Relaxed structures from a DFT study of N on O's site next to Sr on Hf's site in HfO2 (P21/c); at a 3-fold site of O

They can include metastable forms, forms that only their symmetry keeps from distorting, and reference structures, such as a clean host or a free molecule. Many lattices were held, and may come from another functional. Learned potentials proposed many of the starting structures, and made any amorphous part.

A supercell with the defect (31 Hf, 1 N, 63 O and 1 Sr atoms, charge -1), relaxed in r2SCAN:
96
Lattice="1.7293 0 -10.4475 9.3624 0 5.2101 -5.1136 -10.3633 0.0068" pbc="T T T"
N -2.313 -8.661 -9.833
O 4.44 -0.776 -8.681
Hf 2.602 -0.003 -8.713
O -0.8 -5.818 -8.64
O 1.025 -3.83 -7.933
O 1.224 -9.178 -7.773
O 1.473 -1.389 -7.667
O 1.584 -6.468 -7.635
O -1.646 -9.434 -7.063
O 3.34 -4.308 -7.021
Hf -0.052 -5.392 -6.773
Hf 5.059 -5.353 -6.782
Hf 5.187 -0.206 -6.705
Hf 2.238 -7.965 -6.298
Hf 2.183 -2.841 -6.282
Hf 7.301 -2.822 -6.338
O -1.184 -6.944 -6.077
O 3.89 -1.696 -6.067
O 3.95 -6.893 -6.033
O 5.762 -8.993 -5.404
O 5.691 -3.841 -5.375
O 0.64 -9.083 -5.284
O 0.612 -3.935 -5.315
O 6.211 -6.291 -5.212
O 1.117 -6.444 -5.094
O 1.095 -1.257 -5.102
O 6.237 -1.217 -5.117
O -2.195 -8.629 -4.421
O 2.997 -8.625 -4.402
O 2.924 -3.445 -4.396
O 7.976 -3.365 -4.404
Hf 4.661 -2.36 -4.159
Hf -0.451 -7.546 -4.148
Hf 4.765 -7.531 -4.146
Hf -0.446 -2.406 -4.135
Hf 9.727 -2.393 -4.146
Hf -3.351 -10.161 -3.714
Hf 1.776 -10.098 -3.685
Hf 1.76 -4.992 -3.697
Hf 6.849 -4.921 -3.706
O -1.606 -5.99 -3.502
O 3.491 -0.852 -3.454
O 3.514 -6.037 -3.447
O 8.598 -0.842 -3.432
O 5.262 -9.079 -2.664
O 0.165 -9.012 -2.718
O 0.19 -3.858 -2.71
O 5.257 -3.82 -2.722
O 0.677 -6.523 -2.536
O 5.813 -6.518 -2.533
O 0.707 -1.361 -2.499
O 5.798 -1.325 -2.515
O -2.618 -9.523 -1.798
O 2.464 -9.499 -1.784
O 2.483 -4.348 -1.783
O 7.548 -4.309 -1.738
Hf -0.884 -5.418 -1.524
Hf 4.221 -5.408 -1.55
Hf 4.231 -0.241 -1.538
Hf 9.276 -0.198 -1.506
Hf 1.253 -7.973 -1.06
Hf 6.425 -7.989 -1.105
Hf 1.321 -2.838 -1.066
Hf 6.41 -2.792 -1.083
O -2.096 -6.935 -1.037
O 3.053 -6.932 -0.852
O 3.049 -1.758 -0.823
O 8.143 -1.737 -0.807
O -0.156 -9.247 -0.137
O 4.87 -9.111 -0.118
O -0.295 -3.911 -0.101
O 4.845 -3.944 -0.111
O 0.292 -6.395 0.021
O 5.376 -6.44 0.051
O 5.354 -1.313 0.13
O 0.225 -1.236 0.132
O 2.069 -8.637 0.81
O 2.017 -3.433 0.843
O 7.155 -3.414 0.831
Hf 3.756 -7.537 1.03
Hf 3.788 -2.408 1.078
Sr -1.63 -7.8 1.165
Hf 0.921 -10.16 1.533
Hf 0.803 -5.035 1.518
Hf 6.016 -4.957 1.486
O 2.573 -6.038 1.77
O 7.761 -0.881 1.798
O 4.45 -9.028 2.425
O 4.426 -3.852 2.478
O 4.872 -6.461 2.599
O 4.949 -1.384 2.721
O 1.787 -9.451 3.433
O 6.727 -4.334 3.413
Hf 8.495 -0.267 3.655
Hf 5.591 -7.902 3.888
O 7.307 -1.74 4.383

A supercell with the defect (31 Hf, 1 N, 63 O and 1 Sr atoms, charge -1), relaxed in HSE06:
96
Lattice="1.7293 0 -10.4475 9.3624 0 5.2101 -5.1136 -10.3633 0.0068" pbc="T T T"
N -2.333 -8.71 -9.875
O 4.428 -0.809 -8.652
Hf 2.607 -0.008 -8.696
O -0.823 -5.845 -8.609
O 1.035 -3.835 -7.942
O 1.228 -9.186 -7.779
O 1.466 -1.389 -7.659
O 1.578 -6.463 -7.627
O -1.625 -9.408 -7.088
O 3.354 -4.29 -7.04
Hf -0.056 -5.392 -6.773
Hf 5.055 -5.356 -6.777
Hf 5.188 -0.208 -6.704
Hf 2.242 -7.967 -6.299
Hf 2.189 -2.845 -6.281
Hf 7.306 -2.825 -6.339
O -1.197 -6.921 -6.052
O 3.931 -6.87 -6.01
O 3.876 -1.677 -6.044
O 5.753 -8.969 -5.431
O 5.7 -3.836 -5.384
O 0.653 -9.081 -5.29
O 0.622 -3.931 -5.321
O 6.194 -6.291 -5.193
O 1.108 -6.446 -5.086
O 1.084 -1.26 -5.092
O 6.224 -1.217 -5.109
O -2.177 -8.656 -4.446
O 3.008 -8.646 -4.423
O 2.936 -3.467 -4.416
O 7.992 -3.39 -4.425
Hf 4.657 -2.362 -4.16
Hf -0.452 -7.546 -4.149
Hf 4.758 -7.53 -4.147
Hf -0.45 -2.405 -4.133
Hf 9.724 -2.392 -4.147
Hf -3.344 -10.162 -3.717
Hf 1.781 -10.098 -3.685
Hf 1.762 -4.993 -3.696
Hf 6.853 -4.919 -3.702
O -1.621 -6.017 -3.478
O 3.501 -6.055 -3.427
O 3.478 -0.877 -3.433
O 8.585 -0.863 -3.409
O 5.274 -9.086 -2.668
O 0.178 -9.015 -2.725
O 0.201 -3.86 -2.718
O 5.265 -3.824 -2.728
O 0.667 -6.522 -2.532
O 5.8 -6.521 -2.525
O 0.694 -1.357 -2.487
O 5.788 -1.326 -2.506
O -2.593 -9.498 -1.826
O 2.478 -9.48 -1.803
O 2.493 -4.33 -1.799
O 7.564 -4.279 -1.759
Hf -0.886 -5.419 -1.524
Hf 4.216 -5.41 -1.549
Hf 4.231 -0.244 -1.538
Hf 9.272 -0.198 -1.506
Hf 1.257 -7.973 -1.06
Hf 6.432 -7.99 -1.105
Hf 1.326 -2.838 -1.065
Hf 6.414 -2.792 -1.079
O -2.116 -6.905 -1.006
O 3.044 -6.916 -0.832
O 3.038 -1.738 -0.802
O 8.128 -1.712 -0.781
O -0.147 -9.249 -0.144
O 4.882 -9.11 -0.127
O -0.286 -3.906 -0.109
O 4.857 -3.945 -0.117
O 0.29 -6.393 0.021
O 5.368 -6.445 0.059
O 5.345 -1.317 0.139
O 0.206 -1.228 0.144
O 2.081 -8.656 0.79
O 2.028 -3.452 0.824
O 7.168 -3.438 0.813
Hf 3.753 -7.539 1.031
Hf 3.787 -2.412 1.079
Sr -1.623 -7.797 1.165
Hf 0.926 -10.16 1.532
Hf 0.81 -5.037 1.517
Hf 6.019 -4.959 1.489
O 2.563 -6.059 1.791
O 7.746 -0.902 1.82
O 4.468 -9.032 2.413
O 4.436 -3.858 2.471
O 4.862 -6.462 2.609
O 4.941 -1.387 2.731
O 1.796 -9.431 3.407
O 6.74 -4.313 3.393
Hf 8.487 -0.266 3.657
Hf 5.602 -7.905 3.884
O 7.292 -1.718 4.404

A supercell with the defect (31 Hf, 1 N, 63 O and 1 Sr atoms, charge -1), relaxed in PBEsol:
96
Lattice="1.7293 0 -10.4475 9.3624 0 5.2101 -5.1136 -10.3633 0.0068" pbc="T T T"
N -2.357 -8.667 -9.838
O 4.443 -0.778 -8.675
Hf 2.606 -0.005 -8.697
O -0.802 -5.824 -8.633
O 1.025 -3.829 -7.931
O 1.222 -9.173 -7.775
O 1.468 -1.391 -7.667
O 1.585 -6.468 -7.636
O -1.635 -9.423 -7.069
O 3.342 -4.306 -7.025
Hf -0.049 -5.397 -6.77
Hf 5.06 -5.357 -6.782
Hf 5.193 -0.209 -6.704
Hf 2.238 -7.967 -6.296
Hf 2.183 -2.846 -6.28
Hf 7.3 -2.827 -6.338
O -1.189 -6.939 -6.068
O 3.887 -1.69 -6.063
O 3.947 -6.888 -6.029
O 5.747 -8.984 -5.425
O 5.691 -3.841 -5.373
O 0.642 -9.083 -5.283
O 0.615 -3.936 -5.312
O 6.214 -6.289 -5.214
O 1.116 -6.443 -5.096
O 1.093 -1.255 -5.104
O 6.239 -1.217 -5.117
O -2.191 -8.633 -4.424
O 3.001 -8.625 -4.403
O 2.929 -3.446 -4.398
O 7.981 -3.368 -4.407
Hf 4.665 -2.354 -4.157
Hf -0.45 -7.541 -4.146
Hf 4.777 -7.531 -4.147
Hf -0.443 -2.403 -4.134
Hf 9.73 -2.386 -4.146
Hf -3.354 -10.156 -3.715
Hf 1.776 -10.091 -3.685
Hf 1.762 -4.989 -3.697
Hf 6.849 -4.917 -3.705
O -1.609 -5.994 -3.495
O 3.517 -6.038 -3.446
O 3.487 -0.853 -3.449
O 8.595 -0.842 -3.428
O 5.262 -9.082 -2.658
O 0.165 -9.012 -2.715
O 0.192 -3.859 -2.708
O 5.258 -3.818 -2.719
O 0.677 -6.523 -2.537
O 5.817 -6.518 -2.531
O 0.706 -1.364 -2.502
O 5.797 -1.326 -2.516
O -2.619 -9.522 -1.797
O 2.465 -9.498 -1.784
O 2.487 -4.347 -1.785
O 7.552 -4.307 -1.741
Hf 4.224 -5.413 -1.551
Hf -0.882 -5.423 -1.523
Hf 4.232 -0.245 -1.537
Hf 9.276 -0.202 -1.504
Hf 1.25 -7.977 -1.061
Hf 6.422 -7.993 -1.104
Hf 1.319 -2.842 -1.066
Hf 6.406 -2.796 -1.084
O -2.103 -6.932 -1.03
O 3.05 -6.931 -0.851
O 3.046 -1.757 -0.82
O 8.14 -1.737 -0.803
O -0.158 -9.245 -0.134
O 4.871 -9.111 -0.116
O -0.294 -3.911 -0.1
O 4.846 -3.945 -0.109
O 0.288 -6.397 0.022
O 5.376 -6.44 0.051
O 5.353 -1.31 0.128
O 0.225 -1.228 0.132
O 2.071 -8.639 0.807
O 2.019 -3.435 0.842
O 7.159 -3.417 0.828
Hf 3.756 -7.532 1.03
Hf 3.791 -2.406 1.078
Sr -1.624 -7.792 1.161
Hf 0.919 -10.156 1.532
Hf 0.799 -5.03 1.518
Hf 6.014 -4.953 1.486
O 2.569 -6.038 1.771
O 7.756 -0.885 1.799
O 4.448 -9.029 2.42
O 4.428 -3.851 2.48
O 4.87 -6.46 2.598
O 4.95 -1.384 2.72
O 1.788 -9.448 3.427
O 6.73 -4.332 3.41
Hf 8.495 -0.273 3.653
Hf 5.585 -7.905 3.885
O 7.304 -1.74 4.386

A supercell with the defect (31 Hf, 1 N, 63 O and 1 Sr atoms, charge -1), relaxed in RPBE:
96
Lattice="1.7293 0 -10.4475 9.3624 0 5.2101 -5.1136 -10.3633 0.0068" pbc="T T T"
N -2.311 -8.592 -9.78
Hf 0.368 -2.392 -9.357
Hf -2.51 -10.357 -8.734
O -0.766 -5.781 -8.686
O 1.01 -3.822 -7.919
O 1.209 -9.156 -7.77
O 1.593 -6.477 -7.65
O 1.488 -1.388 -7.681
O -1.685 -9.487 -7.018
O 3.31 -4.353 -6.977
Hf -0.051 -5.396 -6.774
Hf 5.063 -5.349 -6.789
Hf 5.184 -0.2 -6.709
Hf 2.236 -7.962 -6.295
Hf 2.18 -2.837 -6.282
Hf 7.296 -2.819 -6.336
O -1.158 -6.991 -6.12
O 3.992 -6.943 -6.078
O 3.918 -1.735 -6.113
O 5.784 -9.03 -5.357
O 5.676 -3.847 -5.364
O 0.624 -9.087 -5.274
O 0.599 -3.943 -5.306
O 6.239 -6.282 -5.236
O 1.13 -6.439 -5.107
O 1.11 -1.249 -5.115
O 6.254 -1.212 -5.129
O -2.228 -8.58 -4.374
O 2.977 -8.584 -4.364
O 2.898 -3.4 -4.357
O 7.946 -3.319 -4.364
Hf 4.665 -2.355 -4.159
Hf -0.454 -7.543 -4.146
Hf 4.777 -7.531 -4.147
Hf -0.442 -2.408 -4.139
Hf -3.358 -10.158 -3.708
Hf 1.774 -10.095 -3.684
Hf 1.76 -4.99 -3.697
Hf 6.849 -4.922 -3.708
O 3.543 -5.996 -3.488
O -1.575 -5.94 -3.547
O 3.518 -0.801 -3.497
O 8.627 -0.8 -3.472
O 5.245 -9.068 -2.656
O 0.147 -9.006 -2.707
O 0.174 -3.854 -2.699
O 5.244 -3.812 -2.713
O 0.693 -6.526 -2.544
O 5.831 -6.517 -2.541
O 0.724 -1.371 -2.516
O 5.811 -1.327 -2.527
O -2.66 -9.572 -1.748
O 2.437 -9.539 -1.744
O 2.459 -4.387 -1.747
O 7.518 -4.364 -1.698
Hf 4.225 -5.406 -1.552
Hf -0.883 -5.418 -1.525
Hf 4.231 -0.234 -1.537
Hf 9.282 -0.199 -1.509
Hf 1.245 -7.971 -1.057
Hf 6.418 -7.991 -1.105
O -2.054 -6.995 -1.09
Hf 1.316 -2.839 -1.065
Hf 6.407 -2.792 -1.087
O 3.074 -6.969 -0.889
O 3.073 -1.799 -0.866
O 8.174 -1.786 -0.854
O -0.177 -9.239 -0.124
O 4.852 -9.114 -0.103
O -0.31 -3.922 -0.09
O 4.828 -3.943 -0.102
O 0.29 -6.397 0.022
O 5.389 -6.43 0.04
O 5.367 -1.301 0.115
O 0.245 -1.244 0.113
O 2.041 -8.596 0.851
O 1.988 -3.385 0.889
O 7.127 -3.367 0.87
Hf 3.756 -7.534 1.027
Hf 3.784 -2.399 1.074
Sr -1.637 -7.796 1.163
Hf 0.911 -10.157 1.533
Hf 0.794 -5.035 1.52
Hf 6.015 -4.952 1.483
O 2.596 -5.99 1.726
O 2.744 -0.702 1.702
O 7.789 -0.838 1.756
O 4.423 -9.022 2.445
O 4.413 -3.841 2.486
O 4.888 -6.464 2.586
O 4.958 -1.381 2.708
O 1.76 -9.496 3.479
O 6.699 -4.376 3.453
Hf 8.503 -0.27 3.647
Hf 5.586 -7.898 3.896
O 7.333 -1.782 4.343
